Relaxed structures: Im-3m Li(100) on P6322 CaTa4O11(11-22)

12 cells of Li(100) on 1 of CaTa4O11(11-22), with [001] along [1-100]; the film is strained by +3.1% and −1.0% in the plane and −1.7% along its normal. The learned potential PET-MAD placed the film on the substrate, for up to three pairs of terminations. DFT then relaxed up to 6 Å on each side of the interface, with the rest of the substrate held and the rest of the film rigid, and the same atoms of each slab alone.

The interface (Ca14Li84O154Ta56), relaxed in r2SCAN+rVV10:
308
Lattice="10.7429 0 0 0 13.7536 0 0 0 43.2" pbc="T T F"
O 1.354 1.031 6.513
O 8.826 1.736 6.849
O 7.32 13.141 6.832
O 5.139 10.612 7.098
O 3.227 12.827 7.236
O 5.122 1.21 7.357
O 9.055 8.022 7.417
O 1.49 8.092 7.414
O 7.33 5.806 7.458
Ta 7.04 0.978 7.603
Ta 10.585 1.361 7.608
Ta 3.074 0.932 7.679
O 2.989 5.794 7.678
O 2.819 2.9 7.789
O 0.25 5.638 7.937
O 0.14 3.105 8.145
O 5.281 7.679 8.057
Ca 7.094 11.257 8.14
Ta 1.777 4.476 8.244
Ta 3.862 11.229 8.185
Ca 8.859 4.389 8.265
Ta 10.69 7.622 8.313
Ta 7.31 7.327 8.402
Ta 3.432 7.548 8.513
O 9.596 0.206 8.785
O 1.378 0.691 8.905
O 7.338 2.586 8.938
O 3.276 9.472 8.859
O 7.034 0.01 9.312
O 5.152 11.955 9.332
O 9.007 6.62 9.38
O 7.633 9.244 9.376
O 3.659 0.59 9.54
O 2.318 11.788 9.594
O 1.676 7.339 9.702
O 10.397 9.062 9.684
O 8.572 11.583 10.007
O 2.071 4.477 10.061
O 3.973 6.731 10.183
O 6.654 6.693 10.169
Ta 1.975 13.405 10.513
Ta 8.901 13.414 10.481
Ta 5.391 13.583 10.501
O 8.425 4.359 10.557
Ta 7.199 2.918 10.84
Ta 8.869 9.728 10.752
Ca 1.681 9.761 10.781
O 5.661 4.18 10.872
O 0.043 13.267 10.928
O 5.59 1.633 11.019
Ca 3.633 2.924 11.075
O 0.015 6.174 11.1
O 8.432 1.395 11.23
Ta 1.911 6.179 11.298
Ta 8.872 6.163 11.299
Ta 5.401 6.021 11.474
O 3.985 12.923 11.621
O 2.117 1.191 11.746
O 6.663 12.865 11.665
O 8.706 8.04 11.777
O 10.426 10.578 11.853
O 3.581 5.234 12.065
O 1.801 12.141 12.121
O 2.318 7.756 12.262
O 7.69 10.309 12.319
O 7.162 5.976 12.483
O 8.952 12.853 12.483
O 5.079 7.572 12.625
O 7.397 3.165 12.849
O 3.346 10.081 12.772
O 1.33 5.248 12.976
O 9.413 5.248 12.976
Ta 0 12.079 13.067
O 3.053 2.936 13.301
Ta 3.439 11.968 13.286
Ta 7.303 11.968 13.286
O 0.293 0.16 13.684
Ta 1.79 1.456 13.674
Ca 8.952 1.456 13.674
O 0.293 2.753 13.665
O 5.371 4.888 13.688
Ta 3.581 8.333 13.674
Ca 7.162 8.333 13.674
O 5.371 11.778 13.661
O 3.053 13.73 14.047
Ta 3.439 4.699 14.063
Ta 7.303 4.699 14.063
Ta 0 4.588 14.282
O 1.33 11.419 14.373
O 9.413 11.419 14.373
O 7.397 13.501 14.5
O 3.346 6.586 14.577
O 5.079 9.095 14.724
O 8.952 3.814 14.865
O 7.162 10.691 14.865
O 7.69 6.357 15.03
O 2.318 8.911 15.087
O 1.79 4.577 15.251
O 3.581 11.454 15.251
O 10.45 6.174 15.393
O 8.717 8.682 15.54
O 2.026 1.767 15.617
O 4.041 3.849 15.744
O 6.702 3.849 15.744
Ta 5.371 10.68 15.835
O 8.425 1.538 16.069
Ta 1.932 10.569 16.054
Ta 8.811 10.569 16.054
Ca 3.581 0.058 16.442
Ta 7.162 0.058 16.442
O 5.664 1.354 16.433
Ca 1.79 6.935 16.442
Ta 8.952 6.935 16.442
O 0 10.38 16.429
O 0 3.49 16.456
O 5.664 12.515 16.452
Ta 1.932 3.3 16.831
Ta 8.811 3.3 16.831
O 8.425 12.332 16.815
Ta 5.371 3.189 17.05
O 4.041 10.02 17.141
O 6.702 10.02 17.141
O 8.717 5.187 17.345
O 2.026 12.103 17.268
O 10.45 7.696 17.492
O 3.581 2.415 17.633
O 1.79 9.292 17.633
O 2.318 4.959 17.798
O 7.69 7.512 17.855
O 7.162 3.179 18.019
O 8.952 10.056 18.019
O 5.079 4.775 18.161
O 3.346 7.284 18.308
O 7.397 0.368 18.384
O 1.33 2.451 18.512
O 9.413 2.451 18.512
Ta 0 9.281 18.603
O 3.053 0.139 18.837
Ta 3.439 9.171 18.822
Ta 7.303 9.171 18.822
O 5.371 2.091 19.224
Ta 3.581 5.536 19.21
Ca 7.162 5.536 19.21
O 5.371 8.981 19.197
O 0.293 11.117 19.22
Ta 1.79 12.413 19.21
Ca 8.952 12.413 19.21
O 0.293 13.709 19.201
Ta 3.439 1.902 19.599
Ta 7.303 1.902 19.599
O 3.053 10.933 19.583
Ta 0 1.791 19.818
O 1.33 8.622 19.909
O 9.413 8.622 19.909
O 7.397 10.704 20.036
O 3.346 3.789 20.113
O 5.079 6.298 20.26
O 8.952 1.017 20.401
O 7.162 7.894 20.401
O 7.663 3.56 20.579
O 2.243 6.083 20.551
O 1.768 1.76 20.82
O 3.57 8.658 20.793
O 10.41 3.34 20.963
O 8.693 5.875 21.086
O 2.052 12.741 21.149
O 6.639 1.055 21.209
O 3.979 1.066 21.301
Ta 5.325 7.822 21.449
Ta 1.978 7.688 21.584
Ta 8.817 7.771 21.555
O 8.469 12.474 21.667
Ca 1.757 4.095 21.905
Ta 7.095 11.005 21.945
O 5.639 12.299 21.881
Ta 8.902 4.149 22.012
O 0.005 7.546 21.995
O 5.643 9.694 22.013
Ca 3.579 11.028 21.95
O 0.042 0.584 22.156
O 8.406 9.539 22.299
Ta 2.025 0.501 22.429
Ta 8.896 0.453 22.406
Ta 5.372 0.402 22.498
O 3.907 7.188 22.634
O 1.949 9.344 22.749
O 6.568 7.166 22.773
O 8.678 2.354 22.855
O 10.391 4.873 23.069
O 1.757 6.36 23.104
O 3.656 13.313 23.201
O 3.62 4.399 23.327
O 7.145 0.274 23.499
O 2.277 2.129 23.454
O 7.661 4.725 23.453
O 8.893 7.313 23.523
O 5.114 1.883 23.691
O 7.293 11.286 23.895
Ta 10.705 6.513 24.084
O 1.439 13.216 24.131
O 9.406 13.602 24.323
Ca 7.056 2.705 24.431
Ta 3.312 6.005 24.409
O 3.161 10.979 24.39
Ta 7.275 6.426 24.48
Ca 8.794 9.563 24.531
Ta 1.934 9.513 24.631
Ta 3.644 2.981 24.711
O 0.259 8.413 24.7
O 5.257 6.228 24.894
Ta 7.492 12.824 25.105
O 3.058 8.11 25.209
Ta 3.311 12.85 25.209
O 5.45 12.859 25.205
Ta 0.058 12.473 25.328
O 1.411 5.969 25.393
O 9.34 5.986 25.417
O 3.42 0.953 25.632
O 7.334 7.974 25.648
Li 5.013 7.974 25.7
O 9.018 11.643 25.791
Li 5.367 0.964 25.883
O 0.901 10.686 25.878
O 5.138 3.031 26.014
O 7.43 0.844 26.074
Li 9.287 1.218 26.119
Li 1.675 1.276 26.236
Li 5.249 4.943 26.298
Li 1.74 4.543 26.482
Li 9.124 4.638 26.586
Li 1.889 7.307 26.626
Li 5.448 11.706 26.644
Li 8.981 7.3 26.663
O 3.651 11.902 26.954
Li 1.864 11.703 27.238
Li 6.983 8.865 27.297
Li 6.627 2.915 27.396
Li 0.19 9.82 27.54
Li 8.469 11.383 27.51
Li 3.856 2.911 27.613
Li 7.333 0.195 27.849
Li 3.812 10.274 28.005
Li 0.106 13.518 28.154
Li 0.194 2.853 28.345
Li 3.753 13.193 28.307
Li 7.064 6.057 28.415
Li 3.854 6.449 28.557
Li 0.068 6.335 28.786
Li 8.996 8.435 29.635
Li 6.205 11.516 29.565
Li 8.922 4.368 29.786
Li 1.96 8.373 29.769
Li 2.107 4.528 29.888
Li 5.566 8.326 29.864
Li 2.069 1.233 29.989
Li 9.034 1.216 29.999
Li 5.523 1.264 30.016
Li 5.459 4.404 29.996
Li 1.851 11.558 30.138
Li 9.357 11.575 30.062
Li 0.2 2.938 31.679
Li 3.781 2.938 31.679
Li 7.362 2.938 31.679
Li 0.2 6.377 31.679
Li 3.781 6.377 31.679
Li 7.362 6.377 31.679
Li 0.2 9.815 31.679
Li 3.781 9.815 31.679
Li 7.362 9.815 31.679
Li 0.2 13.254 31.679
Li 3.781 13.254 31.679
Li 7.362 13.254 31.679
Li 1.99 1.223 33.337
Li 5.57 1.223 33.337
Li 9.151 1.223 33.337
Li 1.99 4.662 33.337
Li 5.57 4.662 33.337
Li 9.151 4.662 33.337
Li 1.99 8.1 33.337
Li 5.57 8.1 33.337
Li 9.151 8.1 33.337
Li 1.99 11.538 33.337
Li 5.57 11.538 33.337
Li 9.151 11.538 33.337
Li 0.201 2.949 34.974
Li 3.782 2.949 34.974
Li 7.363 2.949 34.974
Li 0.201 6.388 34.974
Li 3.782 6.388 34.974
Li 7.363 6.388 34.974
Li 0.201 9.826 34.974
Li 3.782 9.826 34.974
Li 7.363 9.826 34.974
Li 0.201 13.265 34.974
Li 3.782 13.265 34.974
Li 7.363 13.265 34.974
Li 1.991 1.232 36.792
Li 5.572 1.232 36.792
Li 9.153 1.232 36.792
Li 1.991 4.671 36.792
Li 5.572 4.671 36.792
Li 9.153 4.671 36.792
Li 1.991 8.109 36.792
Li 5.572 8.109 36.792
Li 9.153 8.109 36.792
Li 1.991 11.547 36.792
Li 5.572 11.547 36.792
Li 9.153 11.547 36.792

The strained slab of Im-3m Li(100) alone (Li84), relaxed in r2SCAN+rVV10:
84
Lattice="10.7429 0 0 0 13.7536 0 0 0 24" pbc="T T F"
Li 1.841 1.207 6.915
Li 5.431 1.186 6.908
Li 9.013 1.191 6.902
Li 1.848 4.633 6.908
Li 5.425 4.632 6.896
Li 9.017 4.628 6.9
Li 1.863 8.063 6.905
Li 5.433 8.074 6.912
Li 9.019 8.073 6.891
Li 1.856 11.513 6.903
Li 5.459 11.497 6.918
Li 9.016 11.514 6.913
Li 0.05 2.911 8.713
Li 3.647 2.914 8.717
Li 7.224 2.914 8.709
Li 0.061 6.348 8.71
Li 3.648 6.342 8.718
Li 7.222 6.339 8.707
Li 0.065 9.782 8.711
Li 3.637 9.784 8.715
Li 7.246 9.78 8.729
Li 0.062 13.227 8.719
Li 3.633 13.226 8.722
Li 7.231 13.229 8.726
Li 1.846 1.191 10.348
Li 5.43 1.185 10.347
Li 1.844 4.616 10.345
Li 1.851 8.052 10.35
Li 5.433 8.059 10.348
Li 9.014 8.051 10.342
Li 5.431 11.494 10.34
Li 9.014 1.188 10.356
Li 5.436 4.617 10.356
Li 9.012 4.619 10.353
Li 1.847 11.493 10.353
Li 9.02 11.495 10.359
Li 0.059 2.895 11.996
Li 3.64 2.895 11.996
Li 7.221 2.895 11.996
Li 0.059 6.334 11.996
Li 3.64 6.334 11.996
Li 7.221 6.334 11.996
Li 0.059 9.772 11.996
Li 3.64 9.772 11.996
Li 7.221 9.772 11.996
Li 0.059 13.21 11.996
Li 3.64 13.21 11.996
Li 7.221 13.21 11.996
Li 1.849 1.18 13.654
Li 5.429 1.18 13.654
Li 9.01 1.18 13.654
Li 1.849 4.618 13.654
Li 5.429 4.618 13.654
Li 9.01 4.618 13.654
Li 1.849 8.057 13.654
Li 5.429 8.057 13.654
Li 9.01 8.057 13.654
Li 1.849 11.495 13.654
Li 5.429 11.495 13.654
Li 9.01 11.495 13.654
Li 0.06 2.906 15.291
Li 3.641 2.906 15.291
Li 7.222 2.906 15.291
Li 0.06 6.345 15.291
Li 3.641 6.345 15.291
Li 7.222 6.345 15.291
Li 0.06 9.783 15.291
Li 3.641 9.783 15.291
Li 7.222 9.783 15.291
Li 0.06 13.222 15.291
Li 3.641 13.222 15.291
Li 7.222 13.222 15.291
Li 1.85 1.189 17.109
Li 5.431 1.189 17.109
Li 9.012 1.189 17.109
Li 1.85 4.628 17.109
Li 5.431 4.628 17.109
Li 9.012 4.628 17.109
Li 1.85 8.066 17.109
Li 5.431 8.066 17.109
Li 9.012 8.066 17.109
Li 1.85 11.504 17.109
Li 5.431 11.504 17.109
Li 9.012 11.504 17.109

The interface (Ca14Li84O154Ta56), relaxed in r2SCAN+rVV10:
308
Lattice="10.7429 0 0 0 13.7536 0 0 0 44.8" pbc="T T F"
O 1.563 4.003 7.095
O 1.514 1.147 7.538
O 7.488 13.227 7.736
O 8.951 1.862 7.892
O 0.779 8.332 8.044
O 5.289 10.665 8.037
O 3.317 12.797 8.203
O 5.237 1.198 8.33
O 8.716 7.942 8.433
O 3.044 5.992 8.538
Ta 7.133 1.015 8.578
Ta 10.694 1.396 8.629
Ta 3.143 0.972 8.671
Ta 1.81 4.444 8.749
O 0.236 5.648 8.949
O 5.5 7.566 8.959
Ta 3.938 11.216 9.083
Ca 7.163 11.403 9.056
O 3.029 2.813 9.185
Ta 10.613 7.542 9.287
O 0.252 3.021 9.406
Ca 9.102 4.248 9.39
Ta 3.602 7.457 9.54
O 3.314 9.372 9.51
Ta 7.291 7.688 9.661
O 9.625 0.235 9.756
O 1.418 0.522 9.852
O 7.376 2.628 9.907
O 8.823 6.448 10.246
O 7.073 13.732 10.249
O 5.206 11.909 10.302
O 3.692 0.473 10.521
O 1.732 7.445 10.51
O 7.433 9.35 10.45
O 10.27 9.016 10.646
O 2.423 11.661 10.597
O 2.087 4.655 10.996
O 8.626 11.557 10.963
O 6.674 6.672 11.229
O 4.086 6.762 11.186
Ta 8.94 13.416 11.431
Ta 5.403 13.543 11.436
Ta 2.036 13.319 11.467
O 8.461 4.3 11.583
Ca 1.742 9.631 11.71
Ta 7.159 2.884 11.818
Ca 3.486 2.966 11.802
O 5.657 4.16 11.822
Ta 8.971 9.79 11.834
O 5.589 1.612 11.924
O 0.057 13.179 11.895
O 10.697 6.295 11.99
O 8.435 1.371 12.192
Ta 1.844 6.108 12.169
Ta 8.815 6.131 12.239
Ta 5.379 5.966 12.542
O 6.67 12.845 12.625
O 4.002 12.895 12.588
O 2.101 1.136 12.692
O 8.651 8.038 12.683
O 10.455 10.492 12.849
O 3.573 5.256 13.048
O 1.796 12.104 13.085
O 2.318 7.756 13.219
O 7.69 10.309 13.276
O 7.162 5.976 13.44
O 8.952 12.853 13.44
O 5.079 7.572 13.582
O 3.346 10.081 13.729
O 7.397 3.165 13.806
O 1.33 5.248 13.933
O 9.413 5.248 13.933
Ta 0 12.079 14.024
Ta 3.439 11.968 14.243
Ta 7.303 11.968 14.243
O 3.053 2.936 14.258
O 0.293 0.16 14.641
Ta 1.79 1.456 14.631
Ca 8.952 1.456 14.631
O 0.293 2.753 14.622
O 5.371 4.888 14.645
Ta 3.581 8.333 14.631
Ca 7.162 8.333 14.631
O 5.371 11.778 14.618
Ta 3.439 4.699 15.02
Ta 7.303 4.699 15.02
O 3.053 13.73 15.005
Ta 0 4.588 15.239
O 1.33 11.419 15.33
O 9.413 11.419 15.33
O 3.346 6.586 15.534
O 7.397 13.501 15.457
O 5.079 9.095 15.681
O 8.952 3.814 15.822
O 7.162 10.691 15.822
O 7.69 6.357 15.987
O 2.318 8.911 16.044
O 1.79 4.577 16.208
O 3.581 11.454 16.208
O 10.45 6.174 16.35
O 8.717 8.682 16.497
O 2.026 1.767 16.574
O 4.041 3.849 16.701
O 6.702 3.849 16.701
Ta 5.371 10.68 16.792
O 8.425 1.538 17.026
Ta 1.932 10.569 17.011
Ta 8.811 10.569 17.011
Ca 3.581 0.058 17.399
Ta 7.162 0.058 17.399
O 5.664 1.354 17.39
O 0 3.49 17.413
Ca 1.79 6.935 17.399
Ta 8.952 6.935 17.399
O 0 10.38 17.386
O 5.664 12.515 17.409
Ta 1.932 3.3 17.788
Ta 8.811 3.3 17.788
O 8.425 12.332 17.772
Ta 5.371 3.189 18.007
O 4.041 10.02 18.098
O 6.702 10.02 18.098
O 2.026 12.103 18.225
O 8.717 5.187 18.302
O 10.45 7.696 18.449
O 3.581 2.415 18.59
O 1.79 9.292 18.59
O 2.318 4.959 18.755
O 7.69 7.512 18.812
O 7.162 3.179 18.976
O 8.952 10.056 18.976
O 5.079 4.775 19.118
O 7.397 0.368 19.341
O 3.346 7.284 19.265
O 1.33 2.451 19.469
O 9.413 2.451 19.469
Ta 0 9.281 19.56
O 3.053 0.139 19.794
Ta 3.439 9.171 19.779
Ta 7.303 9.171 19.779
O 5.371 2.091 20.18
Ta 3.581 5.536 20.167
Ca 7.162 5.536 20.167
O 5.371 8.981 20.154
O 0.293 11.117 20.177
Ta 1.79 12.413 20.167
Ca 8.952 12.413 20.167
O 0.293 13.709 20.158
O 3.053 10.933 20.54
Ta 3.439 1.902 20.556
Ta 7.303 1.902 20.556
Ta 0 1.791 20.775
O 1.33 8.622 20.866
O 9.413 8.622 20.866
O 7.397 10.704 20.993
O 3.346 3.789 21.07
O 5.079 6.298 21.217
O 8.952 1.017 21.358
O 7.162 7.894 21.358
O 7.635 3.579 21.527
O 2.304 6.084 21.592
O 1.772 1.807 21.777
O 3.572 8.649 21.761
O 10.386 3.373 21.903
O 8.651 5.885 22.137
O 2.073 12.74 22.14
O 3.979 1.039 22.239
O 6.654 1.051 22.165
Ta 5.388 7.896 22.291
Ta 1.898 7.732 22.567
Ta 8.794 7.803 22.568
O 8.45 12.5 22.642
O 5.62 12.308 22.805
Ca 1.655 4.113 22.852
Ta 8.888 4.115 22.943
O 0.001 7.526 22.933
Ca 3.558 10.942 22.941
Ta 7.127 11.009 22.93
O 0.047 0.644 23.015
O 5.643 9.725 22.961
O 8.485 9.613 23.253
Ta 5.395 0.367 23.395
Ta 2.037 0.511 23.36
Ta 8.918 0.466 23.373
O 4.092 7.12 23.574
O 6.772 7.333 23.638
O 8.643 2.334 23.795
O 2.085 9.165 23.864
O 10.356 4.841 24.036
O 1.832 6.311 24.199
O 3.705 13.383 24.243
O 2.416 2.235 24.317
O 7.047 0.281 24.544
O 5.151 2.057 24.527
O 7.542 4.566 24.467
O 8.957 7.443 24.582
O 7.285 11.305 24.853
O 1.395 13.429 25.04
O 9.401 0.018 25.247
Ta 7.418 6.301 25.232
Ta 10.707 6.42 25.161
Ta 3.579 6.399 25.262
Ca 7.159 2.472 25.538
Ca 9.037 9.724 25.517
O 3.148 10.976 25.459
Ta 3.777 2.616 25.726
O 3.338 4.507 25.734
O 5.479 6.235 25.713
O 0.367 8.218 25.829
O 0.377 10.821 25.807
Ta 1.843 9.563 25.85
Ta 7.361 12.809 26.146
O 3.081 7.918 26.2
Ta 10.707 12.693 26.222
Ta 3.322 12.776 26.189
O 9.105 5.872 26.293
O 5.351 12.767 26.297
O 3.404 0.963 26.625
O 0.868 5.706 26.64
O 8.956 11.823 26.765
O 5.261 2.856 27.088
Li 5.309 4.791 27.173
Li 5.64 7.446 27.246
O 7.385 0.7 27.271
Li 10.007 4.613 27.304
Li 5.327 0.767 27.368
Li 2.071 4.552 27.361
O 1.714 12.693 27.407
Li 1.497 7.359 27.483
Li 1.81 0.984 27.61
Li 5.38 11.501 27.71
Li 9.193 1.149 27.791
Li 8.734 6.976 27.754
O 1.908 9.548 27.78
Li 2.319 11.263 28.411
Li 6.713 2.683 28.503
Li 8.704 11.358 28.472
Li 4.021 2.782 28.817
Li 3.444 9.026 28.796
Li 7.152 9.127 29.013
Li 0.451 9.42 29.028
Li 0.495 13.056 29.053
Li 7.164 13.59 29.051
Li 0.461 2.684 29.373
Li 7.013 5.883 29.483
Li 3.808 6.025 29.594
Li 3.859 13.136 29.642
Li 0.25 5.909 29.829
Li 8.893 3.974 30.638
Li 5.712 11.169 30.732
Li 9.149 7.914 30.856
Li 9.269 0.834 31.014
Li 2.218 4.177 31.045
Li 5.494 7.863 31.048
Li 5.622 1.076 31.125
Li 5.547 4.168 31.148
Li 9.29 11.175 31.105
Li 2.054 0.954 31.157
Li 2.027 7.79 31.208
Li 2.012 11.2 31.28
Li 0.245 2.595 32.779
Li 3.826 2.595 32.779
Li 7.407 2.595 32.779
Li 0.245 6.034 32.779
Li 3.826 6.034 32.779
Li 7.407 6.034 32.779
Li 0.245 9.472 32.779
Li 3.826 9.472 32.779
Li 7.407 9.472 32.779
Li 0.245 12.911 32.779
Li 3.826 12.911 32.779
Li 7.407 12.911 32.779
Li 2.035 0.88 34.437
Li 5.616 0.88 34.437
Li 9.197 0.88 34.437
Li 2.035 4.319 34.437
Li 5.616 4.319 34.437
Li 9.197 4.319 34.437
Li 2.035 7.757 34.437
Li 5.616 7.757 34.437
Li 9.197 7.757 34.437
Li 2.035 11.195 34.437
Li 5.616 11.195 34.437
Li 9.197 11.195 34.437
Li 0.247 2.607 36.075
Li 3.828 2.607 36.075
Li 7.409 2.607 36.075
Li 0.247 6.045 36.075
Li 3.828 6.045 36.075
Li 7.409 6.045 36.075
Li 0.247 9.483 36.075
Li 3.828 9.483 36.075
Li 7.409 9.483 36.075
Li 0.247 12.922 36.075
Li 3.828 12.922 36.075
Li 7.409 12.922 36.075
Li 2.037 0.889 37.892
Li 5.618 0.889 37.892
Li 9.199 0.889 37.892
Li 2.037 4.328 37.892
Li 5.618 4.328 37.892
Li 9.199 4.328 37.892
Li 2.037 7.766 37.892
Li 5.618 7.766 37.892
Li 9.199 7.766 37.892
Li 2.037 11.204 37.892
Li 5.618 11.204 37.892
Li 9.199 11.204 37.892
